Relaxed structures from a DFT study of an O vacancy near the interface of SiO2 on the polar faces of 4H-SiC

They can include metastable forms and reference structures, such as a clean host or a free molecule. Learned potentials proposed many of the starting structures, and made any amorphous part.

A periodic cell (C91H8O62Si120, charge +2), relaxed in r2SCAN:
281
Lattice="11.0972 0 0 -0.4268 11.089 0 -0.8096 0.6209 25.9901" pbc="T T T"
C 4.062 4.639 0.511
C 3.181 7.631 0.643
C 7.953 1.039 0.737
C 4.917 1.641 0.662
C 0.973 5.3 0.725
C 6.165 6.865 0.703
C 8.284 9.022 0.721
C 10.846 0.106 0.761
C 1.882 2.383 0.759
C 10.011 3.05 0.774
C 7.03 3.889 0.776
C 9.18 6.06 0.821
C 0.186 8.286 0.804
C 5.301 9.818 0.789
C 2.312 10.557 0.757
Si 2.755 5.855 1.178
Si 3.616 2.904 1.251
Si 5.742 5.13 1.303
Si 4.886 8.088 1.35
Si 7.031 10.322 1.281
Si 1.458 0.663 1.383
Si 6.591 2.176 1.353
Si 0.604 3.578 1.385
Si 8.733 4.313 1.397
Si -0.225 6.582 1.437
Si 7.858 7.315 1.369
Si 1.896 8.818 1.353
Si 9.99 9.495 1.393
Si 4.029 11.042 1.371
Si 9.627 1.364 1.496
C 2.751 5.845 3.125
C 6.593 2.151 3.235
C 3.618 2.902 3.167
C 5.73 5.112 3.196
C 7.878 7.318 3.241
C 4.882 8.073 3.224
C 1.906 8.806 3.234
C 7.035 10.312 3.194
C 4.033 11.037 3.243
C 1.467 0.669 3.258
C 9.602 1.388 3.327
C 0.617 3.611 3.258
C 8.736 4.354 3.264
C -0.222 6.571 3.287
C 10.003 9.522 3.264
Si 5.31 3.388 3.845
Si 2.339 4.128 3.824
Si 4.45 6.341 3.827
Si 6.595 8.572 3.844
Si 6.171 0.43 3.863
Si 3.184 1.18 3.859
Si 0.21 1.897 3.92
Si 8.298 2.632 3.892
Si 10.445 4.844 3.893
Si 7.44 5.593 3.86
Si 1.497 7.073 3.853
Si 9.585 7.804 3.893
Si 3.608 9.307 3.869
Si 0.621 10.028 3.885
Si 8.728 10.752 3.901
C 5.315 3.382 5.743
C 2.344 4.128 5.732
C 7.446 5.597 5.748
C 4.457 6.344 5.728
C 1.496 7.076 5.746
C 6.595 8.568 5.739
C 6.173 0.419 5.754
C 3.185 1.175 5.759
C 0.202 1.9 5.793
C 8.3 2.633 5.771
C 10.445 4.852 5.77
C 9.589 7.81 5.772
C 3.61 9.306 5.76
C 0.624 10.033 5.775
C 8.728 10.758 5.779
Si 1.483 0.672 6.402
Si 9.582 1.398 6.387
Si 6.589 2.14 6.377
Si 3.615 2.896 6.383
Si 0.642 3.632 6.38
Si 8.731 4.363 6.375
Si 5.733 5.112 6.36
Si 2.765 5.847 6.379
Si -0.213 6.581 6.372
Si 7.87 7.33 6.364
Si 4.888 8.069 6.369
Si 1.91 8.801 6.388
Si 10.014 9.535 6.4
Si 7.02 10.281 6.395
Si 4.039 11.029 6.388
C 5.733 5.114 8.243
C -0.207 6.588 8.249
C 7.871 7.338 8.24
C 1.482 0.677 8.293
C 9.581 1.397 8.262
C 6.587 2.132 8.261
C 3.617 2.892 8.284
C 0.648 3.634 8.26
C 8.736 4.362 8.254
C 2.764 5.847 8.277
C 4.893 8.068 8.264
C 1.911 8.803 8.279
C 10.016 9.541 8.286
C 7.021 10.286 8.287
C 4.039 11.027 8.285
Si 6.998 3.862 8.84
Si 9.169 6.119 8.829
Si 7.878 0.924 8.914
Si 4.888 1.66 8.932
Si 1.914 2.408 8.92
Si 10.044 3.113 8.852
Si 4.04 4.616 8.911
Si 1.058 5.353 8.906
Si 6.173 6.833 8.88
Si 3.193 7.572 8.908
Si 0.203 8.307 8.901
Si 8.302 9.053 8.904
Si 5.316 9.791 8.912
Si 2.335 10.529 8.91
Si -0.66 11.272 8.908
C 10.057 3.103 10.718
C 6.992 3.852 10.698
C 9.172 6.125 10.682
C 7.881 0.929 10.832
C 1.912 2.418 10.832
C 4.046 4.62 10.822
C 1.059 5.352 10.819
C 6.181 6.83 10.776
C 3.2 7.577 10.815
C 0.2 8.304 10.799
C 8.302 9.054 10.808
C 5.318 9.793 10.817
C 2.331 10.534 10.803
C -0.664 11.281 10.805
C 4.886 1.662 10.866
Si 8.739 4.361 11.109
Si 1.475 0.684 11.403
Si 9.589 1.432 11.447
Si 5.78 5.098 11.386
Si 2.771 5.854 11.443
Si -0.248 6.569 11.4
Si 7.892 7.304 11.386
Si 4.919 8.061 11.428
Si 1.904 8.808 11.413
Si 10.02 9.551 11.402
Si 7.023 10.288 11.441
Si 6.609 2.168 11.454
Si 3.606 2.915 11.487
Si 0.612 3.634 11.451
Si 4.029 11.008 11.455
C 8.745 4.346 12.837
C 1.477 0.691 13.273
C 5.823 5.085 13.28
C -0.27 6.543 13.313
C 7.915 7.276 13.291
C 1.894 8.809 13.302
C 10.026 9.567 13.284
C 9.582 1.459 13.435
C 6.62 2.177 13.416
C 0.574 3.645 13.418
C 2.791 5.873 13.353
C 4.947 8.051 13.352
C 7.021 10.289 13.35
C 4.025 10.99 13.381
C 3.587 2.937 13.458
Si 7.644 5.447 13.806
Si 3.172 1.165 13.926
Si 8.36 2.887 13.889
Si 10.202 4.805 13.861
Si 4.559 6.312 13.892
Si 1.436 7.084 13.9
Si 9.609 7.818 13.853
Si 6.671 8.523 13.949
Si 0.631 10.055 13.889
Si 8.735 10.784 13.938
Si 6.157 0.428 13.966
Si 0.216 1.899 13.968
Si 5.346 3.422 13.964
Si 2.256 4.218 14.043
Si 3.604 9.212 13.957
C 8.726 4.414 15.164
H 1.302 7.168 15.352
O 4.769 6.203 15.543
O 9.547 7.945 15.495
O 5.934 0.409 15.618
O 2.969 1.072 15.575
O 5.473 3.632 15.615
O 6.981 8.553 15.6
O 3.547 8.868 15.577
O 0.696 10.244 15.554
O 8.722 10.518 15.584
O 0.386 1.702 15.652
O 2.024 4.547 15.676
Si 1.512 0.62 16.149
Si 8.479 8.996 16.117
H 8.711 4.46 16.25
Si 5.188 4.956 16.495
H 10.115 1.629 16.965
Si 3.33 8.208 17.025
Si 2.418 5.208 17.105
Si 6.06 0.533 17.182
O 2.447 6.849 17.174
O 3.901 4.655 17.438
O 7.02 1.749 17.578
O 6.299 5.33 17.618
O 8.727 8.912 17.707
O 1.746 0.574 17.776
O 9.675 1.344 17.779
O 4.718 7.951 17.827
O 2.686 9.461 17.867
O 6.078 10.235 17.852
O 4.497 0.915 18
O 1.544 4.604 18.337
Si 8.399 2.074 18.402
Si 2.594 10.937 18.426
O 8.651 3.676 18.516
O 8.966 6.402 18.702
Si 5.636 8.925 18.711
Si 8.433 7.904 18.907
O 5.545 3.39 19.166
Si 5.874 4.993 19.176
O 6.864 8.025 19.239
Si 4.566 2.167 19.283
O 3.033 2.6 19.386
Si 8.671 4.989 19.473
Si 1.9 3.741 19.667
H 4.792 5.788 19.739
O 8.125 1.387 19.845
O 4.9 9.539 20.005
O 2.709 10.885 20.047
O 7.192 5.152 20.108
O 0.548 3.007 20.173
O 9.212 8.529 20.223
O 5.183 1.212 20.416
O 9.77 4.812 20.631
Si 4.219 10.794 20.746
O 2.456 4.68 20.885
Si -0.487 3.593 21.291
Si 9.678 9.518 21.321
Si 8.581 1.238 21.367
O 9.073 10.933 21.457
O 9.582 2.434 21.728
O 1.045 6.705 21.772
Si 1.677 5.254 22.194
O -0.236 9.02 22.203
O 7.312 1.038 22.322
O 4.595 10.637 22.288
O 0.429 4.222 22.481
Si 0.23 7.565 22.861
O 9.946 6.794 23.217
Si 5.62 11.552 23.191
O 2.538 5.537 23.518
O 5.159 1.566 23.883
O 8.84 4.435 24.075
O 1.173 7.896 24.1
O 4.075 3.706 24.216
O 9.736 2.002 24.302
O 5.08 5.997 24.309
O 3.954 8.203 24.273
O 6.68 8.26 24.264
O 2.371 10.116 24.319
O 8.719 10.336 24.311
O -0.013 11.219 24.319
O 2.582 1.593 24.373
O 6.188 10.674 24.383
Si 9.565 5.851 24.497
Si 3.683 5.186 24.632
Si 4.019 2.227 24.794
Si 5.331 7.514 24.833
Si 2.474 8.578 24.807
Si 7.33 9.653 24.881
Si 1.484 11.316 24.914
Si 9.629 11.611 24.902
Si 8.789 3.107 25.05
O 7.429 2.139 25.321
O -0.102 5.677 25.277
O 8.512 6.737 25.352
H 0.996 3.017 25.654
H 6.255 4.497 25.671
H -0.645 8.867 25.699
H 4.453 10.446 25.688

A periodic cell (C91H8O62Si120, charge +2), relaxed in r2SCAN:
281
Lattice="11.0972 0 0 -0.4268 11.089 0 -0.8096 0.6209 25.9901" pbc="T T T"
C 4.076 4.639 0.487
C 4.957 1.636 0.622
C 3.188 7.633 0.603
C 10.87 0.12 0.745
C 7.984 1.056 0.704
C 1.903 2.391 0.739
C 0.984 5.308 0.693
C 6.178 6.869 0.682
C 8.298 9.037 0.684
C 2.336 10.574 0.737
C 10.03 3.061 0.765
C 7.046 3.897 0.76
C 9.21 6.073 0.775
C 0.205 8.3 0.784
C 5.32 9.822 0.765
Si 3.644 2.904 1.209
Si 2.773 5.869 1.151
Si 7.047 10.334 1.246
Si 6.606 2.183 1.33
Si 5.749 5.14 1.277
Si 7.866 7.341 1.335
Si 4.891 8.094 1.314
Si 1.917 8.834 1.321
Si 4.049 11.053 1.343
Si 1.474 0.67 1.362
Si 0.616 3.587 1.365
Si 8.751 4.325 1.368
Si -0.207 6.608 1.424
Si 9.998 9.514 1.361
Si 9.651 1.376 1.476
C 3.633 2.9 3.147
C 2.761 5.847 3.111
C 1.481 0.674 3.246
C 6.608 2.153 3.22
C 0.631 3.615 3.246
C 8.748 4.363 3.244
C 5.739 5.115 3.181
C 7.891 7.322 3.218
C 4.89 8.075 3.202
C 1.918 8.811 3.216
C 10.014 9.526 3.246
C 7.048 10.317 3.174
C 4.048 11.04 3.227
C 9.614 1.394 3.315
C -0.209 6.576 3.273
Si 3.195 1.184 3.846
Si 5.317 3.391 3.83
Si 2.352 4.13 3.809
Si 7.446 5.599 3.843
Si 4.458 6.347 3.813
Si 1.51 7.082 3.842
Si 6.599 8.579 3.824
Si 6.179 0.434 3.851
Si 0.22 1.901 3.909
Si 8.308 2.639 3.877
Si 10.454 4.849 3.88
Si 9.59 7.814 3.88
Si 3.617 9.314 3.855
Si 0.63 10.034 3.87
Si 8.735 10.758 3.887
C 6.176 0.417 5.746
C 5.318 3.38 5.735
C 2.35 4.125 5.726
C 7.447 5.596 5.737
C 4.459 6.344 5.72
C 1.5 7.075 5.74
C 6.596 8.566 5.726
C 3.191 1.173 5.753
C 0.207 1.898 5.787
C 8.303 2.632 5.761
C 10.449 4.85 5.761
C 9.591 7.808 5.763
C 3.614 9.305 5.752
C 0.629 10.031 5.768
C 8.73 10.756 5.771
Si 1.489 0.668 6.402
Si 9.586 1.396 6.384
Si 6.592 2.136 6.376
Si 3.619 2.89 6.386
Si 0.646 3.627 6.38
Si 8.734 4.36 6.369
Si 5.735 5.109 6.359
Si 2.769 5.842 6.381
Si -0.209 6.577 6.37
Si 7.871 7.326 6.36
Si 4.891 8.066 6.369
Si 1.915 8.798 6.389
Si 10.019 9.532 6.397
Si 7.022 10.277 6.393
Si 4.043 11.025 6.39
C 8.729 4.357 8.248
C 5.723 5.112 8.244
C -0.212 6.582 8.248
C 7.859 7.332 8.237
C 1.479 0.671 8.294
C 9.576 1.392 8.259
C 6.578 2.126 8.261
C 3.612 2.885 8.288
C 0.644 3.628 8.262
C 2.758 5.841 8.281
C 4.884 8.065 8.266
C 1.907 8.798 8.281
C 10.01 9.536 8.282
C 7.011 10.28 8.286
C 4.032 11.021 8.289
Si 6.991 3.854 8.846
Si 9.163 6.112 8.834
Si 7.874 0.915 8.924
Si 1.911 2.397 8.939
Si 10.039 3.105 8.861
Si 4.033 4.604 8.93
Si 1.054 5.343 8.922
Si 6.162 6.829 8.897
Si 3.188 7.563 8.927
Si 0.2 8.298 8.911
Si 8.296 9.044 8.91
Si 5.306 9.781 8.932
Si 2.332 10.52 8.929
Si -0.662 11.265 8.918
Si 4.881 1.648 8.953
C 10.045 3.092 10.724
C 6.973 3.846 10.696
C 9.153 6.119 10.681
C 7.869 0.922 10.833
C 1.899 2.405 10.846
C 4.028 4.603 10.839
C 1.044 5.339 10.831
C 6.153 6.828 10.794
C 3.182 7.565 10.833
C 0.186 8.293 10.8
C 8.285 9.043 10.801
C 5.296 9.782 10.837
C 2.318 10.521 10.819
C -0.676 11.274 10.808
C 4.87 1.647 10.884
Si 8.715 4.36 11.121
Si 1.46 0.675 11.441
Si 5.756 5.093 11.413
Si -0.27 6.56 11.419
Si 7.866 7.3 11.405
Si 1.884 8.799 11.449
Si 9.999 9.543 11.413
Si 9.574 1.427 11.477
Si 6.593 2.164 11.477
Si 3.587 2.897 11.537
Si 0.592 3.621 11.487
Si 2.751 5.843 11.481
Si 4.883 8.062 11.491
Si 7.004 10.281 11.458
Si 4.005 10.998 11.515
C 8.733 4.326 12.844
C 1.462 0.666 13.297
C 5.805 5.071 13.289
C -0.297 6.526 13.316
C 7.886 7.261 13.293
C 1.864 8.788 13.322
C 10 9.55 13.274
C 7.003 10.274 13.337
C 9.572 1.446 13.444
C 6.607 2.17 13.405
C 0.553 3.615 13.434
C 2.771 5.851 13.382
C 4.898 8.049 13.431
C 3.999 10.972 13.438
C 3.566 2.907 13.505
Si 7.621 5.433 13.826
Si 8.339 2.875 13.914
Si 10.18 4.789 13.884
Si 1.404 7.066 13.933
Si 9.577 7.81 13.865
Si 0.593 10.034 13.921
Si 8.709 10.774 13.945
Si 6.15 0.422 14.001
Si 3.135 1.132 14.034
Si 0.209 1.862 14.037
Si 5.333 3.407 14.002
Si 4.539 6.292 13.959
Si 6.64 8.522 13.981
Si 2.227 4.194 14.084
Si 3.532 9.21 14.097
C 8.701 4.408 15.172
H 1.242 7.137 15.378
O 9.512 7.943 15.489
O 6.037 0.422 15.61
O 5.505 3.623 15.625
O 4.784 6.154 15.58
O 6.961 8.56 15.605
O 0.62 10.18 15.563
O 8.71 10.521 15.569
O 2.901 0.98 15.662
O 0.399 1.632 15.69
O 1.952 4.496 15.686
O 3.287 8.947 15.711
Si 8.458 9.009 16.135
Si 1.468 0.494 16.302
H 8.677 4.452 16.258
Si 5.162 4.906 16.563
H 10.379 1.781 17.109
Si 2.367 5.141 17.132
O 2.433 6.754 17.126
Si 6.202 0.748 17.178
Si 3.052 8.258 17.198
O 7.418 1.802 17.309
O 3.843 4.552 17.421
O 6.239 5.274 17.699
O 8.728 8.973 17.689
O 4.86 1.444 17.769
O 4.542 8.19 17.825
O 6.075 10.415 17.902
O 1.068 11.401 17.908
O 9.981 1.536 17.956
O 2.033 9.073 18.174
O 1.458 4.594 18.349
Si 8.574 2.169 18.383
O 8.695 3.789 18.516
O 8.891 6.488 18.719
Si 5.569 9.088 18.693
Si 8.42 8.022 18.955
Si 1.304 10.24 19.089
Si 4.493 2.2 19.16
O 2.923 2.573 19.232
O 6.816 8.163 19.17
Si 5.839 5.021 19.297
O 5.42 3.471 19.446
Si 8.66 5.08 19.502
Si 1.841 3.683 19.652
O 8.131 1.458 19.768
H 4.798 5.933 19.76
O 4.76 9.564 19.988
O 9.31 8.64 20.137
O 0.482 2.992 20.198
O 7.19 5.205 20.169
O 4.853 1.153 20.329
O 2.383 10.626 20.285
Si -0.727 9.777 20.618
O 9.762 4.87 20.661
Si 3.966 10.75 20.716
O 2.429 4.598 20.887
O 9.439 11.037 21.124
Si 8.731 1.122 21.225
Si -0.551 3.603 21.301
O 9.499 2.464 21.739
O 1.085 6.682 21.724
O -0.049 9.079 21.945
O 7.43 0.793 22.176
Si 1.648 5.225 22.166
O 4.514 10.647 22.244
O 0.383 4.228 22.501
Si 0.255 7.684 22.683
Si 5.659 11.494 23.032
O 10.002 6.881 23.174
O 2.53 5.486 23.507
O 5.281 1.581 23.786
O 1.18 7.938 24.003
O 8.863 4.502 24.087
O 4.171 3.71 24.219
O 2.663 1.599 24.342
O 9.79 2.056 24.312
O 5.096 6.002 24.296
O 3.969 8.205 24.253
O 6.716 8.244 24.272
O 2.42 10.136 24.326
O 8.735 10.389 24.317
O 6.172 10.653 24.312
O 0.025 11.261 24.315
Si 9.625 5.928 24.416
Si 3.7 5.178 24.579
Si 4.129 2.203 24.706
Si 2.468 8.577 24.731
Si 5.345 7.524 24.795
Si 7.342 9.679 24.812
Si 1.527 11.341 24.875
Si 9.656 11.643 24.862
Si 8.821 3.151 25.018
O 7.466 2.161 25.31
O -0.074 5.718 25.268
O 8.595 6.802 25.341
H 1.008 3.021 25.633
H 6.264 4.502 25.655
H -0.627 8.869 25.678
H 4.478 10.451 25.662

A periodic cell (C91H8O62Si120, charge +1, net moment 1 μB), relaxed in r2SCAN:
281
Lattice="11.0972 0 0 -0.4268 11.089 0 -0.8096 0.6209 25.9901" pbc="T T T"
C 4.06 4.632 0.513
C 3.177 7.623 0.641
C 7.956 1.032 0.743
C 4.921 1.635 0.665
C 0.973 5.292 0.733
C 6.16 6.858 0.708
C 8.284 9.015 0.719
C 10.85 0.106 0.773
C 1.884 2.378 0.764
C 10.011 3.043 0.787
C 7.032 3.883 0.779
C 9.184 6.057 0.819
C 0.186 8.283 0.806
C 5.302 9.812 0.79
C 2.317 10.553 0.762
Si 3.619 2.899 1.248
Si 2.754 5.849 1.176
Si 5.74 5.125 1.3
Si 4.881 8.082 1.343
Si 1.897 8.813 1.35
Si 7.034 10.313 1.275
Si 1.461 0.657 1.384
Si 6.594 2.17 1.353
Si 0.604 3.572 1.389
Si 8.736 4.31 1.394
Si -0.224 6.578 1.436
Si 7.857 7.311 1.362
Si 9.989 9.492 1.388
Si 4.031 11.037 1.37
Si 9.63 1.358 1.501
C 2.752 5.84 3.128
C 6.595 2.148 3.238
C 3.619 2.897 3.169
C 5.73 5.108 3.198
C 7.878 7.314 3.24
C 4.882 8.069 3.223
C 1.907 8.802 3.235
C 7.036 10.307 3.194
C 4.035 11.033 3.245
C 1.47 0.665 3.263
C 9.602 1.384 3.333
C 0.619 3.605 3.265
C 8.736 4.352 3.265
C -0.22 6.568 3.289
C 10.004 9.517 3.264
Si 5.311 3.384 3.844
Si 2.34 4.124 3.823
Si 4.45 6.338 3.824
Si 6.595 8.568 3.839
Si 6.173 0.425 3.861
Si 3.185 1.176 3.858
Si 0.211 1.892 3.922
Si 8.299 2.629 3.892
Si 10.446 4.841 3.892
Si 7.44 5.59 3.857
Si 1.498 7.069 3.851
Si 9.585 7.8 3.89
Si 3.609 9.304 3.867
Si 0.622 10.024 3.883
Si 8.728 10.747 3.9
C 5.316 3.379 5.744
C 2.345 4.125 5.734
C 7.446 5.595 5.748
C 4.457 6.342 5.728
C 1.496 7.073 5.747
C 6.595 8.565 5.737
C 6.173 0.416 5.754
C 3.186 1.173 5.76
C 0.203 1.897 5.796
C 8.3 2.631 5.772
C 10.445 4.849 5.771
C 9.589 7.807 5.771
C 3.611 9.303 5.76
C 0.625 10.03 5.776
C 8.728 10.755 5.78
Si 1.484 0.669 6.402
Si 9.582 1.396 6.386
Si 6.589 2.138 6.376
Si 3.615 2.893 6.383
Si 0.642 3.629 6.38
Si 8.731 4.361 6.373
Si 5.733 5.109 6.358
Si 2.766 5.844 6.378
Si -0.212 6.579 6.37
Si 7.87 7.327 6.362
Si 4.889 8.066 6.367
Si 1.91 8.798 6.387
Si 10.014 9.532 6.398
Si 7.02 10.278 6.393
Si 4.04 11.027 6.387
C 5.733 5.113 8.242
C -0.207 6.587 8.248
C 7.87 7.337 8.239
C 1.482 0.675 8.293
C 9.581 1.396 8.261
C 6.586 2.131 8.26
C 3.617 2.891 8.284
C 0.648 3.633 8.259
C 8.736 4.361 8.253
C 2.764 5.846 8.277
C 4.893 8.067 8.263
C 1.91 8.802 8.278
C 10.016 9.539 8.285
C 7.021 10.284 8.286
C 4.039 11.026 8.285
Si 6.998 3.861 8.839
Si 9.169 6.118 8.827
Si 7.877 0.922 8.914
Si 4.888 1.659 8.933
Si 1.914 2.407 8.92
Si 10.044 3.111 8.851
Si 4.039 4.615 8.911
Si 1.058 5.352 8.906
Si 6.173 6.832 8.879
Si 3.192 7.571 8.907
Si 0.203 8.306 8.901
Si 8.301 9.051 8.903
Si 5.315 9.79 8.911
Si 2.335 10.528 8.91
Si -0.661 11.271 8.906
C 10.057 3.102 10.717
C 6.991 3.851 10.695
C 9.172 6.125 10.679
C 7.88 0.929 10.83
C 1.912 2.419 10.83
C 4.045 4.62 10.82
C 1.058 5.352 10.818
C 6.18 6.83 10.773
C 3.198 7.577 10.814
C 0.199 8.304 10.796
C 8.3 9.054 10.805
C 5.317 9.793 10.815
C 2.33 10.533 10.801
C -0.665 11.281 10.802
C 4.885 1.662 10.866
Si 8.739 4.361 11.107
Si 1.475 0.684 11.402
Si 9.589 1.432 11.449
Si 5.779 5.098 11.385
Si 2.769 5.854 11.444
Si -0.249 6.569 11.4
Si 7.891 7.304 11.384
Si 4.917 8.061 11.428
Si 1.903 8.808 11.414
Si 10.02 9.551 11.401
Si 7.022 10.289 11.442
Si 6.609 2.168 11.455
Si 3.605 2.916 11.489
Si 0.611 3.635 11.452
Si 4.029 11.008 11.457
C 8.744 4.346 12.834
C 1.476 0.692 13.267
C 5.823 5.086 13.274
C -0.272 6.544 13.309
C 7.914 7.276 13.283
C 4.946 8.052 13.347
C 1.893 8.811 13.301
C 10.026 9.568 13.278
C 7.018 10.291 13.345
C 9.582 1.459 13.432
C 6.619 2.178 13.412
C 0.572 3.647 13.415
C 2.79 5.875 13.351
C 4.024 10.991 13.38
C 3.585 2.939 13.457
Si 7.643 5.449 13.804
Si 3.17 1.165 13.926
Si 8.36 2.889 13.889
Si 10.2 4.806 13.86
Si 4.559 6.314 13.892
Si 1.434 7.086 13.901
Si 9.606 7.821 13.851
Si 6.67 8.525 13.946
Si 0.629 10.058 13.89
Si 8.732 10.782 13.938
Si 6.155 0.431 13.973
Si 0.216 1.9 13.967
Si 5.345 3.424 13.964
Si 2.253 4.222 14.047
Si 3.603 9.212 13.961
C 8.724 4.417 15.161
H 1.299 7.171 15.352
O 4.774 6.203 15.536
O 9.541 7.946 15.485
O 0.693 10.252 15.549
O 5.93 0.423 15.618
O 2.967 1.073 15.569
O 0.394 1.71 15.644
O 5.475 3.637 15.609
O 6.976 8.552 15.587
O 3.548 8.864 15.575
O 8.717 10.512 15.573
O 2.013 4.558 15.673
Si 8.473 8.993 16.126
Si 1.511 0.624 16.156
H 8.709 4.464 16.247
Si 5.188 4.958 16.497
H 10.107 1.693 16.974
Si 3.337 8.219 17.037
Si 2.414 5.215 17.109
Si 6.06 0.548 17.19
O 2.456 6.856 17.165
O 3.894 4.651 17.422
O 7.016 1.768 17.572
O 6.298 5.335 17.611
O 8.715 8.918 17.696
O 1.749 0.588 17.775
O 9.658 1.368 17.765
O 4.725 7.966 17.831
O 6.079 10.243 17.837
O 2.682 9.475 17.856
O 4.497 0.928 18.001
O 1.544 4.612 18.337
Si 8.393 2.099 18.415
Si 2.586 10.942 18.441
O 8.65 3.705 18.488
O 8.963 6.42 18.675
Si 5.664 8.932 18.715
Si 8.486 7.947 18.955
O 5.541 3.407 19.161
Si 5.891 5.006 19.179
O 6.884 8.034 19.232
Si 4.567 2.181 19.286
O 3.033 2.617 19.385
Si 8.687 5.018 19.454
Si 1.895 3.752 19.677
H 4.804 5.802 19.731
O 8.104 1.44 19.854
O 4.911 9.557 19.995
O 7.206 5.16 20.104
O 2.719 10.893 20.052
O 0.548 3.013 20.173
O 9.286 8.564 20.192
O 5.18 1.23 20.42
O 9.786 4.823 20.607
Si 4.23 10.805 20.745
O 2.449 4.698 20.888
Si -0.498 3.596 21.288
Si 8.63 1.194 21.358
O 9.119 10.955 21.401
Si 9.276 9.351 21.616
O 9.566 2.458 21.735
O 1.055 6.735 21.773
Si 1.656 5.283 22.191
O -0.341 9.019 22.23
O 7.329 1.045 22.319
O 4.603 10.647 22.287
O 0.422 4.234 22.475
Si 0.192 7.619 22.823
O 9.974 6.729 23.208
Si 5.649 11.556 23.175
O 2.534 5.527 23.52
O 5.181 1.559 23.893
O 8.818 4.437 24.102
O 1.154 7.885 24.096
O 4.084 3.7 24.225
O 9.756 2.018 24.321
O 5.08 5.987 24.318
O 3.943 8.186 24.278
O 6.676 8.245 24.286
O 2.379 10.108 24.33
O 8.722 10.359 24.349
O -0.005 11.228 24.341
O 2.597 1.585 24.379
O 6.188 10.663 24.379
Si 9.581 5.842 24.492
Si 3.677 5.18 24.624
Si 4.036 2.217 24.79
Si 5.323 7.508 24.834
Si 2.452 8.559 24.79
Si 7.334 9.648 24.867
Si 1.493 11.31 24.913
Si 9.637 11.622 24.908
Si 8.79 3.106 25.056
O 7.437 2.13 25.332
O -0.097 5.64 25.296
O 8.546 6.75 25.357
H 0.995 3.012 25.659
H 6.255 4.492 25.674
H -0.643 8.862 25.701
H 4.454 10.441 25.688
